Relaxed structures: I-42d ZnSnAs2(110) on R-3m TlSbTe2(10-11)

3 cells of ZnSnAs2(110) on 4 of TlSbTe2(10-11), with [1-10] along [01-1-1]; the film is strained by +0.4% and −4.1% in the plane and +1.5% along its normal. The learned potential PET-MAD placed the film on the substrate, for up to three pairs of terminations. DFT then relaxed up to 6 Å on each side of the interface, with the rest of the substrate held and the rest of the film rigid, and the same atoms of each slab alone.

The interface (66 As, 24 Sb, 33 Sn, 48 Te, 24 Tl and 33 Zn atoms), relaxed in r2SCAN+rVV10:
228
Lattice="-2.2243 7.8607 0 -15.57 -7.8607 0 0 0 60.48" pbc="T T F"
Tl -13.363 -3.847 7.577
Tl -6.69 4.013 7.577
Te -15.52 -1.629 8.426
Te -11.17 -1.596 8.438
Te -6.623 -1.629 8.426
Te -4.498 6.264 8.438
Sb -13.387 -0.004 9.411
Sb -4.49 -0.004 9.411
Sb -9.005 0.34 9.613
Sb -0.108 0.34 9.613
Te -13.398 -5.557 10.381
Te -11.079 2.291 10.41
Te -6.726 2.304 10.381
Te -2.182 2.291 10.41
Tl -15.587 -3.283 11.237
Tl -11.111 -3.297 11.215
Tl -6.69 -3.283 11.237
Tl -4.439 4.564 11.215
Te -13.323 -0.862 12.181
Te -8.915 -0.851 12.206
Te -4.426 -0.862 12.181
Te -2.242 7.009 12.206
Sb -15.57 1.098 13.203
Sb -11.121 1.098 13.203
Sb -6.673 1.098 13.203
Sb -2.224 1.098 13.203
Te -15.57 -4.86 14.189
Te -11.121 -4.86 14.189
Te -8.897 3.001 14.189
Te -4.449 3.001 14.189
Tl -13.346 -2.518 15.103
Tl -8.897 -2.518 15.103
Tl -6.673 5.343 15.103
Tl -2.224 5.343 15.103
Te -15.57 -0.175 16.017
Te -11.121 -0.175 16.017
Te -6.673 -0.175 16.017
Te -2.224 -0.175 16.017
Sb -15.57 -6.133 17.004
Sb -13.346 1.728 17.004
Sb -8.897 1.728 17.004
Sb -4.449 1.728 17.004
Te -13.346 -4.231 17.99
Te -8.897 -4.231 17.99
Te -6.673 3.63 17.99
Te -2.224 3.63 17.99
Tl -15.57 -1.888 18.904
Tl -11.121 -1.888 18.904
Tl -6.673 -1.888 18.904
Tl -4.449 5.973 18.904
Te -15.57 -7.406 19.818
Te -13.346 0.454 19.818
Te -8.897 0.454 19.818
Te -4.449 0.454 19.818
Sb -13.346 -5.504 20.804
Sb -11.121 2.357 20.804
Sb -6.673 2.357 20.804
Sb -2.224 2.357 20.804
Te -15.57 -3.601 21.791
Te -11.121 -3.601 21.791
Te -8.897 4.26 21.791
Te -4.449 4.26 21.791
Tl -13.346 -1.259 22.705
Tl -8.897 -1.259 22.705
Tl -4.449 -1.259 22.705
Tl -2.224 6.602 22.705
Te -15.57 1.084 23.619
Te -11.121 1.084 23.619
Te -6.673 1.084 23.619
Te -2.224 1.084 23.619
Sb -15.57 -4.874 24.605
Sb -11.121 -4.874 24.605
Sb -8.897 2.986 24.605
Sb -4.449 2.986 24.605
Te -2.243 4.889 25.426
Te -6.681 4.899 25.59
Te -13.35 -2.998 25.75
Te -8.851 -3.04 25.719
Tl -11.03 -0.736 26.444
Tl -2.082 -0.699 26.416
Tl -6.566 -0.441 26.415
Tl -15.822 -0.549 26.58
Te -13.366 1.509 27.206
Te -15.755 -6.109 27.286
Te -8.752 1.739 27.483
Te -4.386 1.89 27.495
Sb -6.673 3.568 28.166
Sb -13.329 -4.543 28.255
Sb -8.913 -4.272 28.664
Sb -2.105 3.92 28.847
Te -6.871 -2.184 29.11
Tl -3.914 -0.924 29.283
Te -15.253 -2.414 29.376
Te -2.893 6.677 29.402
Te -11.303 -2.896 29.613
Tl -11.283 0.287 29.594
As -13.692 -5.966 31.247
Sn -13.722 0.413 31.464
Sn -2.905 2.949 31.512
As -5.052 4.49 31.459
As -9.303 -0.634 31.622
As -10.53 3.015 31.565
As -3.657 0.479 31.688
Zn -12.743 -3.796 31.819
Zn -4.061 6.715 31.84
Sn -7.443 -2.448 31.883
As -14.519 -2.093 31.867
Zn -8.676 1.628 32.149
Sn -14.998 -6.246 33.532
As -2.465 7.001 33.633
Zn -16.145 -2.385 33.698
Zn -4.962 0.286 33.691
As -6.919 1.766 33.742
As -1.478 3.247 33.725
As -11.332 -3.489 33.752
Sn -10.667 -0.985 33.807
Zn -11.683 2.804 33.752
Sn -6.117 4.212 33.777
As -5.87 -1.946 33.89
As -12.697 0.63 33.895
As -14.799 -1.983 35.729
As -3.655 0.661 35.74
As -10.326 3.267 35.741
Zn -2.757 2.909 35.801
Sn -3.878 6.842 35.824
As -13.724 -6.107 35.861
Sn -12.824 -3.692 35.863
Zn -7.257 -2.334 35.86
Zn -13.998 0.292 35.906
Sn -8.37 1.557 35.884
As -9.202 -0.872 35.963
As -4.7 4.398 35.956
As -5.842 -2.161 37.845
As -12.514 0.459 37.845
As -1.393 3.08 37.845
Zn -15.032 -6.284 37.933
Sn -16.137 -2.35 37.942
Zn -10.583 -1.044 37.933
Sn -5.016 0.271 37.942
Sn -11.689 2.891 37.942
Zn -6.135 4.197 37.933
As -11.458 -3.284 38.043
As -7.009 1.956 38.043
As -2.561 7.197 38.043
As -13.685 -5.903 39.94
As -9.236 -0.662 39.94
As -4.787 4.578 39.94
Zn -12.807 -3.664 40.049
Sn -7.242 -2.349 40.041
Sn -13.915 0.271 40.041
Zn -8.359 1.577 40.049
Sn -2.793 2.891 40.041
Zn -3.91 6.817 40.049
As -14.737 -2.162 40.137
As -3.615 0.458 40.137
As -10.288 3.078 40.137
As -11.402 -3.471 42.045
As -6.954 1.77 42.045
As -2.505 7.01 42.045
Sn -15.025 -6.28 42.143
Zn -16.144 -2.354 42.133
Sn -10.577 -1.04 42.143
Zn -5.023 0.267 42.133
Zn -11.696 2.887 42.133
Sn -6.128 4.201 42.143
As -5.897 -1.974 42.243
As -12.57 0.646 42.243
As -1.449 3.267 42.243
As -14.797 -1.972 44.14
As -3.675 0.648 44.14
As -10.348 3.268 44.14
Sn -12.803 -3.659 44.242
Zn -7.247 -2.354 44.25
Zn -13.92 0.267 44.25
Sn -8.354 1.581 44.242
Zn -2.798 2.887 44.25
Sn -3.905 6.822 44.242
As -13.624 -6.092 44.338
As -9.176 -0.852 44.338
As -4.727 4.389 44.338
As -5.842 -2.161 46.245
As -12.514 0.459 46.245
As -1.393 3.08 46.245
Zn -15.032 -6.284 46.333
Sn -16.137 -2.35 46.343
Zn -10.583 -1.044 46.333
Sn -5.016 0.271 46.343
Sn -11.689 2.891 46.343
Zn -6.135 4.197 46.333
As -11.458 -3.284 46.443
As -7.009 1.956 46.443
As -2.561 7.197 46.443
As -13.697 -5.904 48.326
As -9.249 -0.663 48.326
As -4.8 4.577 48.326
Zn -12.824 -3.662 48.42
Sn -7.245 -2.34 48.427
Sn -13.918 0.281 48.427
Zn -8.376 1.578 48.42
Sn -2.796 2.901 48.427
Zn -3.927 6.819 48.42
As -14.758 -2.156 48.565
As -3.636 0.464 48.565
As -10.309 3.084 48.565
As -11.377 -3.528 50.411
As -6.929 1.712 50.411
As -2.48 6.952 50.411
Sn -15.051 -6.311 50.546
Sn -10.602 -1.07 50.546
Sn -6.154 4.17 50.546
As -5.884 -1.948 50.609
As -12.557 0.672 50.609
As -1.436 3.292 50.609
Zn -16.038 -2.339 50.698
Zn -4.917 0.282 50.698
Zn -11.59 2.902 50.698
Sn -13.217 -3.7 52.219
Zn -7.628 -2.517 52.171
Zn -14.301 0.104 52.171
Sn -8.769 1.541 52.219
Zn -3.18 2.724 52.171
Sn -4.32 6.781 52.219
As -13.809 -6.132 52.842
As -9.361 -0.892 52.842
As -4.912 4.349 52.842
As -14.988 -2.061 52.923
As -3.866 0.56 52.923
As -10.539 3.18 52.923

The slab of R-3m TlSbTe2(10-11) alone (24 Sb, 48 Te and 24 Tl atoms), relaxed in r2SCAN+rVV10:
96
Lattice="-2.2243 7.8607 0 -15.57 -7.8607 0 0 0 35.84" pbc="T T F"
Tl -13.363 -3.847 6.591
Tl -6.69 4.013 6.591
Te -15.52 -1.629 7.441
Te -6.623 -1.629 7.441
Te -11.17 -1.596 7.453
Te -4.498 6.264 7.453
Sb -13.387 -0.004 8.426
Sb -4.49 -0.004 8.426
Sb -9.005 0.34 8.628
Sb -0.108 0.34 8.628
Te -13.398 -5.557 9.396
Te -11.079 2.291 9.425
Te -6.726 2.304 9.396
Te -2.182 2.291 9.425
Tl -11.111 -3.297 10.23
Tl -4.439 4.564 10.23
Tl -15.587 -3.283 10.252
Tl -6.69 -3.283 10.252
Te -13.323 -0.862 11.196
Te -8.915 -0.851 11.221
Te -4.426 -0.862 11.196
Te -2.242 7.009 11.221
Sb -15.57 1.098 12.218
Sb -11.121 1.098 12.218
Sb -6.673 1.098 12.218
Sb -2.224 1.098 12.218
Te -15.57 -4.86 13.204
Te -11.121 -4.86 13.204
Te -8.897 3.001 13.204
Te -4.449 3.001 13.204
Tl -13.346 -2.518 14.118
Tl -8.897 -2.518 14.118
Tl -6.673 5.343 14.118
Tl -2.224 5.343 14.118
Te -15.57 -0.175 15.032
Te -11.121 -0.175 15.032
Te -6.673 -0.175 15.032
Te -2.224 -0.175 15.032
Sb -15.57 -6.133 16.018
Sb -13.346 1.728 16.018
Sb -8.897 1.728 16.018
Sb -4.449 1.728 16.018
Te -13.346 -4.231 17.005
Te -8.897 -4.231 17.005
Te -6.673 3.63 17.005
Te -2.224 3.63 17.005
Tl -15.57 -1.888 17.919
Tl -11.121 -1.888 17.919
Tl -6.673 -1.888 17.919
Tl -4.449 5.973 17.919
Te -15.57 -7.406 18.833
Te -13.346 0.454 18.833
Te -8.897 0.454 18.833
Te -4.449 0.454 18.833
Sb -13.346 -5.504 19.819
Sb -11.121 2.357 19.819
Sb -6.673 2.357 19.819
Sb -2.224 2.357 19.819
Te -15.57 -3.601 20.806
Te -11.121 -3.601 20.806
Te -8.897 4.26 20.806
Te -4.449 4.26 20.806
Tl -13.346 -1.259 21.72
Tl -8.897 -1.259 21.72
Tl -4.449 -1.259 21.72
Tl -2.224 6.602 21.72
Te -15.57 1.084 22.634
Te -11.121 1.084 22.634
Te -6.673 1.084 22.634
Te -2.224 1.084 22.634
Sb -15.57 -4.874 23.62
Sb -11.121 -4.874 23.62
Sb -8.897 2.986 23.62
Sb -4.449 2.986 23.62
Te -13.35 -2.9 24.59
Te -8.895 -2.925 24.598
Te -2.222 4.935 24.598
Te -6.678 4.961 24.59
Tl -15.568 -0.477 25.635
Tl -11.097 -0.475 25.634
Tl -6.671 -0.477 25.635
Tl -2.2 -0.475 25.634
Te -15.584 -6.027 26.417
Te -13.327 1.826 26.425
Te -8.911 1.833 26.417
Te -4.43 1.826 26.425
Sb -8.805 -4.11 27.196
Sb -2.132 3.75 27.196
Sb -13.323 -3.776 27.371
Sb -6.65 4.085 27.371
Te -15.556 -2.195 28.376
Te -11.158 -2.186 28.387
Te -6.658 -2.196 28.376
Te -4.485 5.674 28.387
Tl -13.329 0.008 29.187
Tl -4.432 0.008 29.187

The strained slab of I-42d ZnSnAs2(110) alone (66 As, 33 Sn and 33 Zn atoms), relaxed in r2SCAN+rVV10:
132
Lattice="-2.2243 7.8607 0 -15.57 -7.8607 0 0 0 34.56" pbc="T T F"
As -13.847 -5.991 6.55
As -14.961 -2.25 6.482
As -9.399 -0.75 6.55
As -3.839 0.371 6.482
As -10.512 2.991 6.482
As -4.95 4.49 6.549
Sn -7.644 -2.554 7.208
Sn -14.317 0.066 7.208
Sn -3.195 2.687 7.208
Zn -13.232 -3.731 7.26
Zn -8.783 1.51 7.26
Zn -4.335 6.75 7.259
Zn -16.044 -2.31 8.721
Zn -4.922 0.311 8.721
Zn -11.595 2.931 8.721
Sn -15.068 -6.293 8.845
As -11.403 -3.515 8.812
Sn -10.62 -1.052 8.845
As -6.955 1.726 8.812
Sn -6.171 4.189 8.845
As -2.506 6.966 8.812
As -5.886 -1.917 8.998
As -12.559 0.703 8.999
As -1.438 3.323 8.999
As -14.798 -1.982 10.851
As -3.676 0.638 10.851
As -10.349 3.258 10.851
Sn -12.814 -3.681 10.998
Zn -7.264 -2.341 11.008
Zn -13.938 0.279 11.008
Sn -8.365 1.56 10.998
Zn -2.816 2.899 11.008
Sn -3.917 6.8 10.998
As -13.665 -6.113 11.057
As -9.217 -0.872 11.057
As -4.768 4.369 11.058
As -5.844 -2.163 12.978
As -12.517 0.457 12.978
As -1.395 3.077 12.978
Zn -15.034 -6.286 13.066
Sn -16.14 -2.352 13.076
Zn -10.586 -1.046 13.066
Sn -5.018 0.268 13.076
Sn -11.691 2.888 13.076
Zn -6.137 4.195 13.066
As -11.46 -3.286 13.176
As -7.012 1.954 13.176
As -2.563 7.195 13.176
As -13.687 -5.905 15.073
As -9.238 -0.664 15.073
As -4.79 4.576 15.073
Zn -12.81 -3.666 15.183
Sn -7.244 -2.351 15.175
Sn -13.917 0.269 15.175
Zn -8.361 1.575 15.183
Sn -2.795 2.889 15.175
Zn -3.912 6.815 15.183
As -14.739 -2.164 15.271
As -3.617 0.456 15.271
As -10.29 3.076 15.271
As -11.404 -3.473 17.179
As -6.956 1.767 17.179
As -2.507 7.008 17.179
Sn -15.027 -6.282 17.276
Zn -16.146 -2.356 17.267
Sn -10.579 -1.042 17.276
Zn -5.025 0.264 17.267
Zn -11.698 2.884 17.267
Sn -6.13 4.199 17.276
As -5.899 -1.976 17.377
As -12.572 0.644 17.377
As -1.451 3.264 17.377
As -14.799 -1.975 19.274
As -3.678 0.646 19.274
As -10.35 3.266 19.274
Sn -12.805 -3.661 19.375
Zn -7.249 -2.356 19.383
Zn -13.922 0.264 19.383
Sn -8.356 1.579 19.375
Zn -2.8 2.885 19.383
Sn -3.908 6.82 19.375
As -13.627 -6.095 19.471
As -9.178 -0.854 19.471
As -4.73 4.386 19.471
As -5.844 -2.163 21.379
As -12.517 0.457 21.379
As -1.395 3.077 21.379
Zn -15.034 -6.286 21.467
Sn -16.14 -2.352 21.477
Zn -10.586 -1.046 21.467
Sn -5.018 0.268 21.477
Sn -11.691 2.888 21.477
Zn -6.137 4.195 21.467
As -11.46 -3.286 21.577
As -7.012 1.954 21.577
As -2.563 7.195 21.577
As -13.699 -5.906 23.459
As -9.251 -0.666 23.459
As -4.802 4.575 23.459
Zn -12.826 -3.664 23.554
Sn -7.247 -2.342 23.561
Sn -13.92 0.278 23.561
Zn -8.378 1.576 23.554
Sn -2.799 2.898 23.561
Zn -3.929 6.816 23.554
As -14.76 -2.158 23.698
As -3.638 0.462 23.698
As -10.311 3.082 23.698
As -11.379 -3.531 25.544
As -6.931 1.71 25.544
As -2.482 6.95 25.544
Sn -15.053 -6.313 25.679
As -5.887 -1.951 25.743
Sn -10.604 -1.073 25.679
As -12.559 0.67 25.743
As -1.438 3.29 25.743
Sn -6.156 4.168 25.679
Zn -16.04 -2.341 25.831
Zn -4.919 0.279 25.831
Zn -11.592 2.9 25.831
Zn -7.631 -2.519 27.304
Zn -14.304 0.101 27.304
Zn -3.182 2.722 27.304
Sn -13.22 -3.702 27.352
Sn -8.771 1.539 27.352
Sn -4.323 6.779 27.352
As -13.811 -6.134 27.976
As -9.363 -0.894 27.976
As -4.914 4.346 27.976
As -14.99 -2.063 28.057
As -3.868 0.557 28.057
As -10.541 3.177 28.057

The interface (66 As, 24 Sb, 33 Sn, 48 Te, 24 Tl and 33 Zn atoms), relaxed in r2SCAN+rVV10:
228
Lattice="-2.2243 7.8607 0 -15.57 -7.8607 0 0 0 60.48" pbc="T T F"
Sb -15.617 -7.239 7.33
Sb -8.944 0.622 7.33
Te -13.299 -5.765 7.872
Te -6.626 2.096 7.872
Te -11.191 2.182 7.899
Te -2.294 2.182 7.899
Tl -11.259 -3.047 8.641
Tl -4.587 4.814 8.641
Tl -15.532 -3.369 8.702
Tl -8.859 4.492 8.702
Te -8.926 -0.911 9.766
Te -2.253 6.95 9.766
Te -13.348 -0.867 9.853
Te -4.451 -0.867 9.853
Sb -11.248 1.037 10.694
Sb -2.351 1.037 10.694
Sb -15.52 1.099 10.715
Sb -6.623 1.099 10.715
Te -11.146 -4.843 11.557
Te -4.473 3.018 11.557
Te -15.55 -4.827 11.682
Te -8.877 3.034 11.682
Tl -13.346 -2.518 12.642
Tl -8.897 -2.518 12.642
Tl -6.673 5.343 12.642
Tl -2.224 5.343 12.642
Te -15.57 -0.175 13.556
Te -11.121 -0.175 13.556
Te -6.673 -0.175 13.556
Te -2.224 -0.175 13.556
Sb -15.57 -6.133 14.543
Sb -13.346 1.728 14.543
Sb -8.897 1.728 14.543
Sb -4.449 1.728 14.543
Te -13.346 -4.231 15.529
Te -8.897 -4.231 15.529
Te -6.673 3.63 15.529
Te -2.224 3.63 15.529
Tl -15.57 -1.888 16.443
Tl -11.121 -1.888 16.443
Tl -6.673 -1.888 16.443
Tl -4.449 5.973 16.443
Te -15.57 -7.406 17.357
Te -13.346 0.454 17.357
Te -8.897 0.454 17.357
Te -4.449 0.454 17.357
Sb -13.346 -5.504 18.343
Sb -11.121 2.357 18.343
Sb -6.673 2.357 18.343
Sb -2.224 2.357 18.343
Te -15.57 -3.601 19.33
Te -11.121 -3.601 19.33
Te -8.897 4.26 19.33
Te -4.449 4.26 19.33
Tl -13.346 -1.259 20.244
Tl -8.897 -1.259 20.244
Tl -4.449 -1.259 20.244
Tl -2.224 6.602 20.244
Te -15.57 1.084 21.158
Te -11.121 1.084 21.158
Te -6.673 1.084 21.158
Te -2.224 1.084 21.158
Sb -15.57 -4.874 22.144
Sb -11.121 -4.874 22.144
Sb -8.897 2.986 22.144
Sb -4.449 2.986 22.144
Te -13.346 -2.972 23.131
Te -8.897 -2.972 23.131
Te -6.673 4.889 23.131
Te -2.224 4.889 23.131
Tl -15.57 -0.629 24.045
Tl -11.121 -0.629 24.045
Tl -6.673 -0.629 24.045
Tl -2.224 -0.629 24.045
Te -15.563 -6.175 24.924
Te -4.474 1.699 24.91
Te -13.35 1.719 24.956
Te -8.894 1.707 24.953
Sb -13.194 -4.142 25.787
Sb -6.774 3.815 25.828
Sb -2.384 3.49 25.89
Sb -8.932 -4.226 25.953
Te -6.706 -2.271 26.747
Te -11.106 -2.298 26.816
Te -4.435 5.572 26.851
Te -15.6 -2.337 27.001
Tl -0.05 0.038 28.034
Tl -9.011 0.011 28.471
Te -2.549 2.093 28.463
Te -11.467 2.269 28.587
Tl -4.308 -1.556 29.117
Sb -16.227 -3.889 29.317
Tl -13.066 -1.446 29.437
Te -7.354 2.813 29.45
Te -13.567 -4.905 29.58
Sb -7.597 -3.641 29.737
Sn -17.671 -0.07 31.514
As -9.586 -0.169 31.568
As -4.108 1.178 31.625
Sn -10.868 -2.457 31.651
As -15.306 -1.37 31.671
As -5.059 5.343 31.736
As -14.476 -5.458 31.983
As -8.866 -4.277 31.997
Sn -6.007 2.971 31.981
Zn -16.017 -3.595 32.26
Zn -11.38 1.179 32.28
Zn -4.645 -1.077 32.374
Zn -8.574 0.14 33.767
Zn -12.912 -5.045 33.885
As -6.538 -1.271 33.855
Sn -14.07 -1.18 33.948
As -13.216 1.259 33.857
Sn -2.872 1.492 33.903
As -2.169 3.997 33.924
As -12.018 -2.806 34
As -0.838 -0.123 34.012
As -7.578 2.366 34.009
Sn -9.505 4.123 34.006
Zn -4.094 5.553 33.968
As -14.26 -5.453 35.923
As -9.813 -0.199 35.898
Zn -10.703 -2.449 36.045
Sn -11.806 1.486 36.048
Zn -6.258 2.76 36.036
As -5.41 5.033 35.953
As -8.758 -3.927 36.148
Sn -16.257 -3.762 36.057
Sn -5.134 -1.096 36.065
Zn -17.365 0.165 36.059
As -4.281 1.332 36.123
As -15.437 -1.323 36.161
As -12.107 -2.637 38.043
As -0.986 -0.017 38.043
As -7.659 2.603 38.043
Sn -12.933 -5.068 38.141
Zn -14.038 -1.134 38.131
Sn -8.484 0.172 38.141
Zn -2.917 1.486 38.131
Zn -9.59 4.106 38.131
Sn -4.036 5.412 38.141
As -6.491 -1.514 38.241
As -13.164 1.106 38.241
As -2.042 3.727 38.241
As -8.713 -4.136 40.138
As -15.386 -1.516 40.138
As -4.264 1.105 40.138
Zn -16.263 -3.754 40.248
Sn -10.707 -2.449 40.24
Zn -5.141 -1.134 40.248
Sn -17.38 0.171 40.24
Zn -11.814 1.486 40.248
Sn -6.258 2.792 40.24
As -14.334 -5.256 40.336
As -9.885 -0.016 40.336
As -5.437 5.225 40.336
As -6.547 -1.327 42.244
As -13.219 1.293 42.244
As -2.098 3.913 42.244
Zn -12.926 -5.064 42.332
Sn -14.045 -1.138 42.341
Zn -8.478 0.176 42.332
Sn -2.924 1.482 42.341
Sn -9.596 4.102 42.341
Zn -4.029 5.416 42.332
As -12.052 -2.824 42.442
As -0.93 -0.204 42.442
As -7.603 2.416 42.442
As -14.274 -5.446 44.339
As -9.825 -0.206 44.339
As -5.376 5.035 44.339
Sn -16.268 -3.759 44.44
Zn -10.702 -2.444 44.448
Sn -5.146 -1.139 44.44
Zn -17.375 0.176 44.448
Sn -11.819 1.481 44.44
Zn -6.254 2.796 44.448
As -8.773 -3.946 44.536
As -15.446 -1.326 44.536
As -4.324 1.294 44.536
As -12.107 -2.637 46.444
As -0.986 -0.017 46.444
As -7.659 2.603 46.444
Sn -12.933 -5.068 46.542
Zn -14.038 -1.134 46.532
Sn -8.484 0.172 46.542
Zn -2.917 1.486 46.532
Zn -9.59 4.106 46.532
Sn -4.036 5.412 46.542
As -6.491 -1.514 46.642
As -13.164 1.106 46.642
As -2.042 3.727 46.642
As -8.7 -4.135 48.524
As -15.373 -1.514 48.524
As -4.252 1.106 48.524
Zn -16.246 -3.756 48.619
Sn -10.704 -2.458 48.626
Zn -5.125 -1.136 48.619
Sn -17.377 0.162 48.626
Zn -11.797 1.484 48.619
Sn -6.255 2.782 48.626
As -14.313 -5.262 48.763
As -9.864 -0.022 48.763
As -5.416 5.219 48.763
As -6.572 -1.269 50.609
As -13.244 1.351 50.609
As -2.123 3.971 50.609
Sn -14.02 -1.108 50.744
Sn -2.898 1.513 50.744
Sn -9.571 4.133 50.744
As -12.064 -2.85 50.808
As -0.943 -0.229 50.808
As -7.616 2.391 50.808
Zn -13.032 -5.08 50.896
Zn -8.584 0.161 50.896
Zn -4.135 5.401 50.896
Sn -15.853 -3.719 52.417
Zn -10.32 -2.281 52.37
Sn -4.731 -1.098 52.417
Zn -16.993 0.339 52.37
Sn -11.404 1.522 52.417
Zn -5.872 2.959 52.37
As -8.588 -3.906 53.041
As -15.261 -1.286 53.041
As -4.14 1.334 53.041
As -14.083 -5.357 53.122
As -9.634 -0.117 53.122
As -5.186 5.123 53.122

The slab of R-3m TlSbTe2(10-11) alone (24 Sb, 48 Te and 24 Tl atoms), relaxed in r2SCAN+rVV10:
96
Lattice="-2.2243 7.8607 0 -15.57 -7.8607 0 0 0 35.84" pbc="T T F"
Sb -15.617 -7.239 6.903
Sb -8.944 0.622 6.903
Te -13.299 -5.765 7.446
Te -6.626 2.096 7.446
Te -11.191 2.182 7.473
Te -2.294 2.182 7.473
Tl -11.259 -3.047 8.214
Tl -4.587 4.814 8.214
Tl -15.532 -3.369 8.275
Tl -8.859 4.492 8.275
Te -8.926 -0.911 9.34
Te -2.253 6.95 9.34
Te -13.348 -0.867 9.426
Te -4.451 -0.867 9.426
Sb -11.248 1.037 10.268
Sb -2.351 1.037 10.268
Sb -15.52 1.099 10.288
Sb -6.623 1.099 10.288
Te -11.146 -4.843 11.131
Te -4.473 3.018 11.131
Te -15.55 -4.827 11.256
Te -8.877 3.034 11.256
Tl -13.346 -2.518 12.216
Tl -8.897 -2.518 12.216
Tl -6.673 5.343 12.216
Tl -2.224 5.343 12.216
Te -15.57 -0.175 13.129
Te -11.121 -0.175 13.129
Te -6.673 -0.175 13.129
Te -2.224 -0.175 13.129
Sb -15.57 -6.133 14.116
Sb -13.346 1.728 14.116
Sb -8.897 1.728 14.116
Sb -4.449 1.728 14.116
Te -13.346 -4.231 15.103
Te -8.897 -4.231 15.103
Te -6.673 3.63 15.103
Te -2.224 3.63 15.103
Tl -15.57 -1.888 16.017
Tl -11.121 -1.888 16.017
Tl -6.673 -1.888 16.017
Tl -4.449 5.973 16.017
Te -15.57 -7.406 16.93
Te -13.346 0.454 16.93
Te -8.897 0.454 16.93
Te -4.449 0.454 16.93
Sb -13.346 -5.504 17.917
Sb -11.121 2.357 17.917
Sb -6.673 2.357 17.917
Sb -2.224 2.357 17.917
Te -15.57 -3.601 18.904
Te -11.121 -3.601 18.904
Te -8.897 4.26 18.904
Te -4.449 4.26 18.904
Tl -13.346 -1.259 19.817
Tl -8.897 -1.259 19.817
Tl -4.449 -1.259 19.817
Tl -2.224 6.602 19.817
Te -15.57 1.084 20.731
Te -11.121 1.084 20.731
Te -6.673 1.084 20.731
Te -2.224 1.084 20.731
Sb -15.57 -4.874 21.718
Sb -11.121 -4.874 21.718
Sb -8.897 2.986 21.718
Sb -4.449 2.986 21.718
Te -13.346 -2.972 22.704
Te -8.897 -2.972 22.704
Te -6.673 4.889 22.704
Te -2.224 4.889 22.704
Tl -15.57 -0.629 23.618
Tl -11.121 -0.629 23.618
Tl -6.673 -0.629 23.618
Tl -2.224 -0.629 23.618
Te -15.574 -6.142 24.555
Te -8.9 1.719 24.556
Te -13.344 1.726 24.679
Te -4.447 1.726 24.679
Sb -8.96 -4.232 25.53
Sb -2.287 3.628 25.529
Sb -13.217 -4.17 25.575
Sb -6.545 3.691 25.575
Te -15.553 -2.255 26.516
Te -11.113 -2.273 26.473
Te -6.656 -2.254 26.515
Te -4.44 5.588 26.473
Tl -15.622 -7.645 27.442
Tl -8.948 0.217 27.443
Tl -13.227 -0.042 27.471
Tl -4.33 -0.043 27.471
Te -13.313 -5.415 28.325
Te -6.639 2.447 28.326
Te -11.15 2.532 28.357
Te -2.253 2.531 28.356
Sb -15.536 -3.812 28.907
Sb -8.863 4.049 28.905
